Relaxed point defects in Ba4NiPt3Si4 (R3)

Each is one defect in a periodic cell, named by the atoms that it adds and removes. Nearby atoms may have rearranged, and its site needn't be the most stable one. Unless it was free, the lattice is the bulk crystal's, which may come from another functional.

One Ba vacancy (Ba15Ni4Pt12Si16), relaxed in r2SCAN:
47
Lattice="0 -10.8219 -3.827 9.372 5.4109 -3.827 9.372 -5.4109 3.827" pbc="T T T"
Ba 9.354 -5.388 -6.026
Pt 8.48 -8.604 -5.365
Pt 12.593 -4.592 -5.386
Pt 7.054 -2.942 -5.35
Ba 11.731 -8.245 -4.367
Ba 5.75 -6.007 -4.369
Ba 10.573 -1.888 -4.354
Ba 10.331 2.017 -4.363
Ba 15.355 -10.064 -4.331
Ba 2.362 -8.252 -4.344
Ba 15.134 -5.989 -4.25
Si 11.614 -5.107 -3.255
Si 8.488 -7.494 -3.235
Si 7.978 -3.567 -3.243
Ni 9.358 -5.391 -3.035
Ba 4.747 -2.634 -2.259
Ba 9.37 -10.813 -2.18
Ba 14.116 -2.791 -2.16
Si 4.687 -8.12 -1.737
Si 14.076 -8.086 -1.739
Si 9.359 -0.004 -1.707
Pt 12.617 -9.988 -1.561
Pt 7.056 -8.433 -1.552
Pt 3.791 -5.903 -1.555
Pt 13.116 -5.901 -1.561
Pt 2.372 -0.322 -1.557
Pt 11.731 -0.323 -1.553
Pt 8.471 -14.019 -1.528
Pt 7.92 -1.901 -1.512
Ba 5.999 0.714 -0.63
Ba 10.674 -7.351 -0.527
Ba 7.023 -5.542 -0.522
Ba 10.412 -3.306 -0.531
Si 8.488 -12.9 0.603
Si 11.663 -10.521 0.573
Si 8.019 -8.993 0.576
Si 3.796 -4.808 0.579
Si 13.162 -4.796 0.565
Si 16.327 -2.522 0.55
Si 6.946 -2.415 0.616
Si 3.314 -0.894 0.579
Si 12.682 -0.875 0.578
Ni 9.406 -10.805 0.765
Ni 4.686 -2.708 0.807
Ni 14.048 -2.699 0.804
Si 9.381 -5.399 2.097
Pt 7.914 -7.287 2.267

One Ni vacancy (Ba16Ni3Pt12Si16), relaxed in r2SCAN:
47
Lattice="0 -10.8219 -3.827 9.372 5.4109 -3.827 9.372 -5.4109 3.827" pbc="T T T"
Ba 9.372 -5.411 -5.838
Ba 11.751 -8.252 -4.357
Ba 5.722 -6.051 -4.357
Ba 10.642 -1.93 -4.357
Si 8.46 -7.716 -3.253
Si 11.824 -5.048 -3.253
Si 7.832 -3.469 -3.253
Ba 9.392 -10.867 -2.212
Ba 4.637 -2.7 -2.212
Ba 14.087 -2.666 -2.212
Si 4.7 -8.115 -1.741
Si 14.05 -8.105 -1.741
Si 9.367 -0.013 -1.741
Pt 8.475 -14.033 -1.553
Pt 3.254 -9.994 -1.587
Pt 12.598 -10 -1.552
Pt 16.4 -8.418 -1.587
Pt 3.785 -5.91 -1.552
Pt 17.287 -1.877 -1.553
Pt 2.354 -0.324 -1.553
Pt 11.734 -0.323 -1.552
Pt 8.462 2.179 -1.587
Pt 7.046 -8.474 -1.532
Pt 13.188 -5.894 -1.532
Pt 7.882 -1.865 -1.532
Ba 10.646 -7.382 -0.567
Ba 7.028 -5.529 -0.567
Ba 10.442 -3.322 -0.567
Ba 11.719 -13.659 -0.531
Ba 5.78 -11.433 -0.537
Ba 16.384 -5.51 -0.537
Ba 1.056 -3.32 -0.531
Ba 5.952 0.711 -0.537
Ba 15.341 0.745 -0.531
Si 8.499 -12.927 0.577
Si 11.64 -10.531 0.582
Si 7.993 -9.009 0.597
Si 3.804 -4.815 0.582
Si 13.178 -4.807 0.597
Si 6.946 -2.417 0.597
Si 16.317 -2.409 0.577
Si 3.3 -0.897 0.577
Si 12.672 -0.887 0.582
Ni 9.376 -10.82 0.799
Ni 4.686 -2.71 0.799
Ni 14.055 -2.703 0.799
Si 9.372 -5.411 2.1

One Pt vacancy (Ba16Ni4Pt11Si16), relaxed in r2SCAN:
47
Lattice="0 -10.8219 -3.827 9.372 5.4109 -3.827 9.372 -5.4109 3.827" pbc="T T T"
Ba 9.403 -5.379 -6.08
Pt 8.483 -8.613 -5.375
Pt 12.582 -4.601 -5.398
Pt 7.056 -3.024 -5.387
Ba 11.777 -8.245 -4.363
Ba 5.758 -6.016 -4.382
Ba 10.614 -1.94 -4.36
Ba 5.951 -10.024 -4.336
Ba 15.13 -5.973 -4.321
Ba 7.021 -0.146 -4.306
Ba 10.44 2.088 -4.301
Si 8.649 -7.441 -3.33
Si 11.644 -5.116 -3.262
Si 7.988 -3.593 -3.242
Ni 9.406 -5.367 -3.039
Ba 9.365 -10.745 -2.198
Ba 4.698 -2.71 -2.205
Ba 14.031 -2.704 -2.199
Si 4.549 -8.087 -1.798
Si 14.058 -8.113 -1.744
Si 9.36 -0.008 -1.73
Pt 3.755 -5.88 -1.559
Pt 13.152 -5.904 -1.559
Pt 2.368 -0.323 -1.551
Pt 11.729 -0.323 -1.552
Pt 12.594 -10.005 -1.547
Pt 7.898 -1.898 -1.542
Pt 17.284 -1.885 -1.527
Ba 11.695 -13.643 -0.565
Ba 7.046 -5.83 -0.634
Ba 10.68 -7.375 -0.5
Ba 10.415 -3.326 -0.524
Ba 15.341 0.749 -0.544
Si 8.493 -12.931 0.569
Si 11.618 -10.536 0.585
Si 3.812 -4.812 0.584
Si 13.18 -4.802 0.581
Si 6.941 -2.457 0.573
Si 16.333 -2.424 0.598
Si 3.317 -0.9 0.58
Si 12.678 -0.888 0.588
Si 8.032 -9.064 0.732
Ni 9.376 -10.844 0.816
Ni 4.694 -2.714 0.799
Ni 14.066 -2.702 0.798
Si 9.367 -5.411 2.071
Pt 8.464 -3.2 2.258

One Si vacancy (Ba16Ni4Pt12Si15), relaxed in r2SCAN:
47
Lattice="0 -10.8219 -3.827 9.372 5.4109 -3.827 9.372 -5.4109 3.827" pbc="T T T"
Ba 9.372 -5.411 -6.166
Pt 8.474 -8.6 -5.359
Pt 12.583 -4.594 -5.359
Pt 7.059 -3.039 -5.359
Ba 5.947 -10.063 -4.352
Ba 15.114 -6.051 -4.352
Ba 7.055 -0.119 -4.352
Ba 11.709 -8.254 -4.329
Ba 5.741 -6.014 -4.329
Ba 10.665 -1.965 -4.329
Si 8.497 -7.49 -3.237
Si 11.61 -5.129 -3.237
Si 8.009 -3.614 -3.237
Si 3.304 -11.772 -3.141
Si 17.915 -7.486 -3.141
Si 6.898 3.025 -3.141
Ni 9.372 -5.411 -3.014
Ba 9.383 -10.781 -2.247
Ba 4.716 -2.736 -2.247
Ba 14.017 -2.716 -2.247
Si 4.669 -8.12 -1.766
Si 14.07 -8.13 -1.766
Si 9.378 0.017 -1.766
Pt 12.596 -10.004 -1.566
Pt 7.036 -8.438 -1.585
Pt 3.782 -5.907 -1.566
Pt 13.161 -5.921 -1.585
Pt 7.919 -1.875 -1.585
Pt 11.738 -0.322 -1.566
Pt 8.364 -13.699 -1.527
Pt 17.054 -2.14 -1.527
Pt 2.698 -0.394 -1.527
Ba 11.691 -13.682 -0.56
Ba 1.049 -3.284 -0.56
Ba 15.376 0.733 -0.56
Ba 10.696 -7.344 -0.457
Ba 7.037 -5.591 -0.457
Ba 10.384 -3.298 -0.457
Si 8.026 -9.04 0.493
Si 13.188 -4.762 0.493
Si 6.902 -2.431 0.493
Si 11.637 -10.532 0.572
Si 3.805 -4.812 0.572
Si 12.675 -0.889 0.572
Ni 9.398 -10.808 0.812
Ni 4.686 -2.735 0.812
Ni 14.033 -2.69 0.812
